Relaxed structures from a DFT study of Pt(CH3)(cod) adsorbed on Si-terminated PtSi(011) (axes b < a < c)

They can include metastable forms and reference structures, such as a clean host or a free molecule. Learned potentials proposed many of the starting structures, and made any amorphous part.

A slab (C9H15Pt49Si48), relaxed in rev-vdW-DF2 with the first 48 atoms held:
121
Lattice="13.2958 0 0 -5.9615 11.8844 0 0 0 27.5" pbc="T T F"
Si 6.135 1.099 6
Si 12.101 1.52 6
Si 1.321 4.07 6
Si 7.286 4.491 6
Si -3.494 7.041 6
Si 2.472 7.462 6
Si 4.988 10.012 6
Si -2.342 10.433 6
Pt 3.877 0.831 6.859
Pt 8.06 2.352 6.859
Pt -0.938 3.802 6.859
Pt 3.245 5.323 6.859
Pt 7.544 6.773 6.859
Pt -1.569 8.294 6.859
Pt 2.729 9.744 6.859
Pt 6.912 11.265 6.859
Pt 10.164 0.376 7.21
Pt 1.167 1.826 7.21
Pt 5.35 3.347 7.21
Pt 9.648 4.797 7.21
Pt 0.535 6.318 7.21
Pt 4.834 7.768 7.21
Pt -4.279 9.289 7.21
Pt 0.019 10.739 7.21
Si 7.906 0.108 8.069
Si 10.422 2.658 8.069
Si 3.091 3.079 8.069
Si 5.607 5.629 8.069
Si -1.723 6.051 8.069
Si 0.793 8.601 8.069
Si 6.758 9.022 8.069
Si -4.021 11.572 8.069
Si 4.608 0.151 9.099
Si 7.124 2.701 9.099
Si -0.206 3.122 9.099
Si 2.31 5.672 9.099
Si 8.275 6.093 9.099
Si -2.505 8.643 9.099
Si 3.461 9.065 9.099
Si 5.977 11.615 9.099
Pt 0.567 0.984 9.958
Pt 4.866 2.433 9.958
Pt 9.049 3.955 9.958
Pt 0.051 5.405 9.958
Pt 4.234 6.926 9.958
Pt 8.533 8.376 9.958
Pt -0.58 9.897 9.958
Pt 3.719 11.347 9.958
Pt 6.954 0.47 10.268
Pt 11.174 1.966 10.262
Pt 2.133 3.453 10.26
Pt 6.359 4.937 10.266
Pt -2.675 6.415 10.266
Pt 1.547 7.911 10.268
Pt 5.802 9.384 10.262
Pt -3.268 10.879 10.264
Si 2.868 1.3 11.08
Si 8.946 1.636 11.13
Si -1.973 4.269 11.126
Si 4.121 4.627 11.117
Si 6.512 7.241 11.121
Si -0.684 7.578 11.121
Si 1.694 10.213 11.127
Si 7.789 10.55 11.108
Si -0.444 1.222 12.305
Si 5.532 1.625 12.272
Si 8.044 4.184 12.289
Si 0.712 4.616 12.28
Si 3.23 7.17 12.288
Si 9.178 7.571 12.292
Si -1.581 10.111 12.281
Si 4.38 10.567 12.292
Pt 1.545 2.419 12.986
Pt 5.705 3.931 13.049
Pt 10.021 5.395 13.043
Pt 0.906 6.918 13.048
Pt 5.202 8.385 13.031
Pt 10.538 0.98 13.067
Pt -3.935 9.867 13.073
Pt 0.392 11.331 13.06
Pt 3.585 0.369 13.169
Pt 7.83 1.896 13.212
Pt -1.239 3.4 13.211
Pt 3.023 4.89 13.219
Pt 7.219 6.342 13.2
Pt -1.805 7.838 13.198
Pt 2.422 9.338 13.206
Pt 6.708 10.823 13.209
Si 1.362 0.203 14.133
Si 3.786 2.717 14.053
Si 7.458 8.632 14.141
Si 9.771 3.145 14.174
Si -1.003 5.693 14.177
Si 4.952 6.125 14.174
Si 0.145 9.06 14.18
Si 2.662 11.624 14.18
H -3.23 9.784 15.68
Pt 4.01 1.282 15.87
C 1.188 0.425 16.047
H 1.724 2.517 16.147
H 0.142 0.782 16.175
H 7.885 10.285 16.436
H -1.129 10.593 16.393
H 5.754 3.16 16.495
C 2.054 1.561 16.583
C -3.28 10.273 16.668
H 4.141 3.891 16.756
C -4.638 10.983 16.804
C -2.011 11.072 16.838
C 4.748 2.989 16.908
H -3.25 9.445 17.404
C 4.189 0.151 17.819
H -4.886 11.152 17.863
H 4.812 2.758 17.977
H 5.231 0.333 18.103
C 2.153 1.675 18.106
H 2.478 2.697 18.343
H 1.134 1.57 18.524
C 3.125 0.67 18.77
H -3.388 11.698 19.19
H 3.614 1.16 19.623

A slab (C9H15Pt49Si48), relaxed in rev-vdW-DF2 with the first 48 atoms held:
121
Lattice="13.2958 0 0 -5.9615 11.8844 0 0 0 27.5" pbc="T T F"
Si 6.135 1.099 6
Si 12.101 1.52 6
Si 1.321 4.07 6
Si 7.286 4.491 6
Si -3.494 7.041 6
Si 2.472 7.462 6
Si 4.988 10.012 6
Si -2.342 10.433 6
Pt 3.877 0.831 6.859
Pt 8.06 2.352 6.859
Pt -0.938 3.802 6.859
Pt 3.245 5.323 6.859
Pt 7.544 6.773 6.859
Pt -1.569 8.294 6.859
Pt 2.729 9.744 6.859
Pt 6.912 11.265 6.859
Pt 10.164 0.376 7.21
Pt 1.167 1.826 7.21
Pt 5.35 3.347 7.21
Pt 9.648 4.797 7.21
Pt 0.535 6.318 7.21
Pt 4.834 7.768 7.21
Pt -4.279 9.289 7.21
Pt 0.019 10.739 7.21
Si 7.906 0.108 8.069
Si 10.422 2.658 8.069
Si 3.091 3.079 8.069
Si 5.607 5.629 8.069
Si -1.723 6.051 8.069
Si 0.793 8.601 8.069
Si 6.758 9.022 8.069
Si -4.021 11.572 8.069
Si 4.608 0.151 9.099
Si 7.124 2.701 9.099
Si -0.206 3.122 9.099
Si 2.31 5.672 9.099
Si 8.275 6.093 9.099
Si -2.505 8.643 9.099
Si 3.461 9.065 9.099
Si 5.977 11.615 9.099
Pt 0.567 0.984 9.958
Pt 4.866 2.433 9.958
Pt 9.049 3.955 9.958
Pt 0.051 5.405 9.958
Pt 4.234 6.926 9.958
Pt 8.533 8.376 9.958
Pt -0.58 9.897 9.958
Pt 3.719 11.347 9.958
Pt 6.952 0.476 10.245
Pt 11.172 1.968 10.261
Pt 2.139 3.448 10.253
Pt 6.358 4.942 10.261
Pt -2.678 6.416 10.265
Pt 1.542 7.91 10.264
Pt 5.802 9.384 10.261
Pt -3.265 10.869 10.256
Si 2.876 1.288 11.116
Si 8.938 1.641 11.113
Si -1.972 4.273 11.118
Si 4.125 4.616 11.129
Si 6.511 7.243 11.121
Si -0.691 7.585 11.122
Si 1.698 10.214 11.107
Si 7.794 10.551 11.097
Si -0.449 1.226 12.293
Si 5.524 1.667 12.307
Si 8.043 4.202 12.293
Si 0.722 4.617 12.273
Si 3.228 7.16 12.29
Si 9.184 7.594 12.293
Si -1.617 10.146 12.293
Si 4.37 10.562 12.281
Pt 1.543 2.413 12.965
Pt 5.715 3.972 13.043
Pt 10.023 5.407 13.045
Pt 0.898 6.922 13.042
Pt 5.197 8.378 13.039
Pt 0.389 11.333 12.979
Pt 10.535 0.983 13.055
Pt -3.942 9.907 13.076
Pt 3.591 0.445 13.228
Pt 7.84 1.898 13.19
Pt -1.237 3.407 13.198
Pt 3.017 4.873 13.226
Pt 7.236 6.373 13.206
Pt -1.811 7.856 13.199
Pt 2.419 9.335 13.192
Pt 6.681 10.817 13.172
Si 1.311 0.21 14.129
Si 7.461 8.665 14.14
Si 3.775 2.759 14.219
Si 9.782 3.147 14.163
Si -1.001 5.702 14.157
Si 4.951 6.116 14.153
Si 0.138 9.094 14.155
Si 2.653 11.621 14.155
H 6.559 2.019 15.475
H -2.947 10.214 15.82
H 1.407 2.549 15.875
H 6.377 0.315 15.983
C 1.021 0.451 16.004
H -0.071 0.658 16.08
Pt 3.934 1.504 16.12
C 6.062 1.351 16.201
H 8.004 10.232 16.398
C 1.801 1.695 16.452
C -3.227 10.556 16.835
C -4.675 11.053 16.81
H -1.131 11.042 17.149
H 6.411 1.624 17.212
C -2.129 11.463 17.316
H -3.18 9.638 17.455
H -5.054 11.202 17.833
C 1.639 2.037 17.938
H 1.947 3.087 18.065
C 3.761 0.652 18.204
H 0.576 1.987 18.249
H 4.709 0.961 18.655
C 2.503 1.163 18.876
H 1.925 0.308 19.26
H 2.793 1.752 19.758

A slab (C9H15Pt49Si48), relaxed in rev-vdW-DF2 with the first 48 atoms held:
121
Lattice="13.2958 0 0 -5.9615 11.8844 0 0 0 27.5" pbc="T T F"
Si 6.135 1.099 6
Si 12.101 1.52 6
Si 1.321 4.07 6
Si 7.286 4.491 6
Si -3.494 7.041 6
Si 2.472 7.462 6
Si 4.988 10.012 6
Si -2.342 10.433 6
Pt 3.877 0.831 6.859
Pt 8.06 2.352 6.859
Pt -0.938 3.802 6.859
Pt 3.245 5.323 6.859
Pt 7.544 6.773 6.859
Pt -1.569 8.294 6.859
Pt 2.729 9.744 6.859
Pt 6.912 11.265 6.859
Pt 10.164 0.376 7.21
Pt 1.167 1.826 7.21
Pt 5.35 3.347 7.21
Pt 9.648 4.797 7.21
Pt 0.535 6.318 7.21
Pt 4.834 7.768 7.21
Pt -4.279 9.289 7.21
Pt 0.019 10.739 7.21
Si 7.906 0.108 8.069
Si 10.422 2.658 8.069
Si 3.091 3.079 8.069
Si 5.607 5.629 8.069
Si -1.723 6.051 8.069
Si 0.793 8.601 8.069
Si 6.758 9.022 8.069
Si -4.021 11.572 8.069
Si 4.608 0.151 9.099
Si 7.124 2.701 9.099
Si -0.206 3.122 9.099
Si 2.31 5.672 9.099
Si 8.275 6.093 9.099
Si -2.505 8.643 9.099
Si 3.461 9.065 9.099
Si 5.977 11.615 9.099
Pt 0.567 0.984 9.958
Pt 4.866 2.433 9.958
Pt 9.049 3.955 9.958
Pt 0.051 5.405 9.958
Pt 4.234 6.926 9.958
Pt 8.533 8.376 9.958
Pt -0.58 9.897 9.958
Pt 3.719 11.347 9.958
Pt 6.95 0.47 10.264
Pt 11.177 1.97 10.281
Pt 2.136 3.443 10.257
Pt 6.357 4.938 10.258
Pt -2.683 6.416 10.258
Pt 1.548 7.908 10.279
Pt 5.803 9.387 10.264
Pt -3.27 10.881 10.264
Si 2.847 1.298 11.113
Si 8.939 1.635 11.109
Si -1.94 4.272 11.091
Si 4.125 4.612 11.117
Si 6.503 7.245 11.125
Si -0.689 7.588 11.114
Si 1.695 10.214 11.127
Si 7.792 10.553 11.12
Si -0.433 1.211 12.282
Si 5.523 1.653 12.281
Si 8.016 4.214 12.271
Si 0.71 4.607 12.296
Si 3.212 7.168 12.295
Si 9.185 7.592 12.277
Si -1.578 10.138 12.288
Si 4.363 10.561 12.301
Pt 1.552 2.415 13.021
Pt 10.019 5.4 13.008
Pt 5.197 8.377 13.044
Pt -3.91 9.895 13.038
Pt 0.387 11.355 13.042
Pt 10.538 0.974 13.094
Pt 5.717 3.958 13.052
Pt 0.872 6.896 13.088
Pt 3.575 0.423 13.196
Pt 7.835 1.903 13.2
Pt -1.217 3.386 13.2
Pt 3.02 4.875 13.2
Pt 7.234 6.382 13.213
Pt -1.806 7.853 13.189
Pt 2.403 9.328 13.208
Pt 6.676 10.818 13.201
Si 9.739 3.193 14.029
Si -1.057 5.678 14.15
Si 1.3 0.156 14.165
Si 3.825 2.709 14.16
Si 4.948 6.126 14.169
Si 7.475 8.673 14.17
Si 0.123 9.09 14.174
Si 2.654 11.622 14.171
H 1.147 3.729 15.421
Pt 11.04 2.961 15.913
C -1.014 5.631 16.081
H 0.181 1.742 16.285
H 10.147 5.386 16.325
H 1.111 5.941 16.257
H -1.194 6.709 16.301
C 0.815 3.831 16.466
H 8.818 1.684 16.597
C -0.13 2.69 16.747
C -2.221 4.915 16.684
C 0.346 5.273 16.692
C 9.268 2.592 17.026
H 8.544 3.415 16.97
H 1.729 3.661 17.071
C -1.041 2.599 17.8
H 0.324 5.513 17.767
H 11.931 1.594 18.088
H 9.551 2.412 18.069
C -2.229 4.826 18.213
H 10.033 4.648 18.536
H -1.944 5.814 18.62
C -1.323 3.713 18.792
H -0.366 4.131 19.141
H 11.489 3.284 19.68

A slab (C9H15Pt49Si48), relaxed in rev-vdW-DF2 with the first 48 atoms held:
121
Lattice="13.2958 0 0 -5.9615 11.8844 0 0 0 27.5" pbc="T T F"
Si 6.135 1.099 6
Si 12.101 1.52 6
Si 1.321 4.07 6
Si 7.286 4.491 6
Si -3.494 7.041 6
Si 2.472 7.462 6
Si 4.988 10.012 6
Si -2.342 10.433 6
Pt 3.877 0.831 6.859
Pt 8.06 2.352 6.859
Pt -0.938 3.802 6.859
Pt 3.245 5.323 6.859
Pt 7.544 6.773 6.859
Pt -1.569 8.294 6.859
Pt 2.729 9.744 6.859
Pt 6.912 11.265 6.859
Pt 10.164 0.376 7.21
Pt 1.167 1.826 7.21
Pt 5.35 3.347 7.21
Pt 9.648 4.797 7.21
Pt 0.535 6.318 7.21
Pt 4.834 7.768 7.21
Pt -4.279 9.289 7.21
Pt 0.019 10.739 7.21
Si 7.906 0.108 8.069
Si 10.422 2.658 8.069
Si 3.091 3.079 8.069
Si 5.607 5.629 8.069
Si -1.723 6.051 8.069
Si 0.793 8.601 8.069
Si 6.758 9.022 8.069
Si -4.021 11.572 8.069
Si 4.608 0.151 9.099
Si 7.124 2.701 9.099
Si -0.206 3.122 9.099
Si 2.31 5.672 9.099
Si 8.275 6.093 9.099
Si -2.505 8.643 9.099
Si 3.461 9.065 9.099
Si 5.977 11.615 9.099
Pt 0.567 0.984 9.958
Pt 4.866 2.433 9.958
Pt 9.049 3.955 9.958
Pt 0.051 5.405 9.958
Pt 4.234 6.926 9.958
Pt 8.533 8.376 9.958
Pt -0.58 9.897 9.958
Pt 3.719 11.347 9.958
Pt 2.139 3.451 10.244
Pt 5.805 9.389 10.248
Pt 6.953 0.472 10.265
Pt 11.175 1.972 10.258
Pt 6.361 4.932 10.252
Pt -2.679 6.418 10.258
Pt 1.547 7.912 10.266
Pt -3.277 10.873 10.296
Si 2.855 1.305 11.106
Si 8.944 1.638 11.121
Si -1.975 4.277 11.12
Si 4.128 4.612 11.116
Si 6.525 7.236 11.083
Si -0.685 7.582 11.116
Si 1.697 10.215 11.119
Si 7.777 10.571 11.148
Si -0.441 1.233 12.309
Si 5.54 1.654 12.286
Si 8.063 4.182 12.285
Si 0.703 4.637 12.283
Si 3.216 7.163 12.279
Si 9.209 7.617 12.301
Si -1.591 10.145 12.29
Si 4.393 10.579 12.291
Pt 10.529 0.996 13.046
Pt 1.543 2.452 12.967
Pt 5.727 3.955 13.032
Pt 10.022 5.417 13.042
Pt 5.2 8.382 12.988
Pt 0.39 11.347 13.04
Pt 0.911 6.93 13.055
Pt -3.884 9.926 13.086
Pt 3.591 0.457 13.198
Pt 7.837 1.902 13.205
Pt -1.25 3.409 13.205
Pt 3.019 4.88 13.194
Pt 7.227 6.344 13.169
Pt -1.777 7.841 13.195
Pt 2.434 9.348 13.196
Pt 6.705 10.854 13.262
Si 3.812 2.732 14.132
Si 7.4 8.562 14.091
Si 1.318 0.251 14.208
Si 9.77 3.161 14.183
Si -1.001 5.692 14.173
Si 4.951 6.114 14.153
Si 0.148 9.094 14.164
Si 2.661 11.631 14.168
H 11.649 0.738 15.669
Pt 8.239 9.957 15.729
H -3.512 7.724 15.88
H 2.142 1.694 16.012
C 1.409 0.857 16.066
H 5.526 10.342 16.168
H -0.119 2.358 16.267
H -2.571 9.15 16.416
H -2.88 11.425 16.363
C -3.545 8.646 16.474
C 12.173 0.49 16.607
C 6.353 10.874 16.65
C 0.13 1.38 16.717
C -3.921 11.534 16.705
H 11.471 0.779 17.417
H -3.788 8.403 17.518
C 7.109 10.139 17.596
H 0.36 1.587 17.776
H 6.774 9.119 17.809
C -4.013 11.323 18.211
H -3.261 10.568 18.483
H 2.242 0.367 18.739
C -5.395 10.837 18.69
H 7.298 11.68 19.066
H 8.028 10.149 19.539
